Relaxed structures: Pm-3m HoRh(111) on Fm-3m Rb2O(111)

1 cell of HoRh(111) on 1 of Rb2O(111), with [01-1] along [10-1]; the film is strained by −0.6% and −0.6% in the plane and +0.9% along its normal. The learned potential PET-MAD placed the film on the substrate, for up to three pairs of terminations. DFT then relaxed up to 6 Å on each side of the interface, with the rest of the substrate held and the rest of the film rigid, and the same atoms of each slab alone.

The interface (6 Ho, 5 O, 10 Rb and 6 Rh atoms), relaxed in r2SCAN+rVV10:
27
Lattice="4.7417 0 0 -2.3708 4.1064 0 0 0 43.2" pbc="T T F"
Rb 2.376 1.365 6.758
O -0.007 2.737 7.927
Rb -2.368 4.105 8.875
Rb 0 2.737 10.84
O 0 0 11.821
Rb 2.371 1.369 12.789
Rb 0 0 14.725
O 2.371 1.369 15.693
Rb 0 2.738 16.661
Rb 2.371 1.369 18.597
O 0 2.738 19.564
Rb 0.003 0.001 20.472
Rb 0.009 2.742 22.495
O 0.011 0.005 23.624
Rb 2.381 1.374 24.031
Ho 0.012 0.006 25.831
Rh 0.015 2.743 26.943
Ho 2.389 1.373 27.875
Rh 0.02 0.004 28.858
Ho 0.023 2.74 29.816
Rh 2.392 1.372 30.771
Ho 0.02 0.004 31.767
Rh 0.02 2.74 32.755
Ho 2.393 1.374 33.706
Rh 0.022 0.003 34.737
Ho 0.025 2.74 35.885
Rh 2.401 1.367 36.307

The strained slab of Pm-3m HoRh(111) alone (6 Ho and 6 Rh atoms), relaxed in r2SCAN+rVV10:
12
Lattice="4.7417 0 0 -2.3708 4.1064 0 0 0 24" pbc="T T F"
Ho 0.027 0.006 6.908
Rh 0.025 2.745 7.926
Ho 2.397 1.376 8.815
Rh 0.027 0.006 9.737
Ho 0.028 2.744 10.764
Rh 2.395 1.377 11.717
Ho 0.022 0.01 12.718
Rh 0.022 2.746 13.706
Ho 2.395 1.379 14.657
Rh 0.024 0.008 15.688
Ho 0.027 2.746 16.837
Rh 2.403 1.372 17.258

The interface (6 Ho, 5 O, 10 Rb and 6 Rh atoms), relaxed in r2SCAN+rVV10:
27
Lattice="4.7417 0 0 -2.3708 4.1064 0 0 0 43.2" pbc="T T F"
Rb 2.376 1.365 6.802
O -0.007 2.737 7.971
Rb -2.368 4.105 8.919
Rb 0 2.737 10.884
O 0 0 11.866
Rb 2.371 1.369 12.834
Rb 0 0 14.769
O 2.371 1.369 15.737
Rb 0 2.738 16.705
Rb 2.371 1.369 18.641
O 0 2.738 19.609
Rb -2.368 4.106 20.549
Rb 0.008 2.738 22.563
O -2.359 4.105 23.706
Rb 2.38 1.369 24.005
Ho 0.007 0.003 25.973
Rh 0.012 2.737 25.967
Rh 2.362 1.381 27.42
Ho -0.018 2.756 28.436
Rh 4.719 0.021 29.383
Ho 2.344 1.392 30.32
Rh -0.027 2.761 31.314
Ho 4.718 0.022 32.282
Rh 2.346 1.391 33.349
Ho -0.026 2.758 34.277
Rh 4.715 0.021 35.187
Ho 2.346 1.392 36.263

The strained slab of Pm-3m HoRh(111) alone (6 Ho and 6 Rh atoms), relaxed in r2SCAN+rVV10:
12
Lattice="4.7417 0 0 -2.3708 4.1064 0 0 0 24" pbc="T T F"
Rh -0.007 2.752 6.888
Ho -0.01 0.017 7.308
Rh 2.356 1.389 8.398
Ho -0.011 2.756 9.415
Rh 4.729 0.019 10.347
Ho 2.359 1.387 11.314
Rh -0.01 2.754 12.314
Ho -0.006 0.016 13.282
Rh 2.363 1.384 14.349
Ho -0.008 2.752 15.278
Rh 4.732 0.014 16.187
Ho 2.364 1.385 17.263
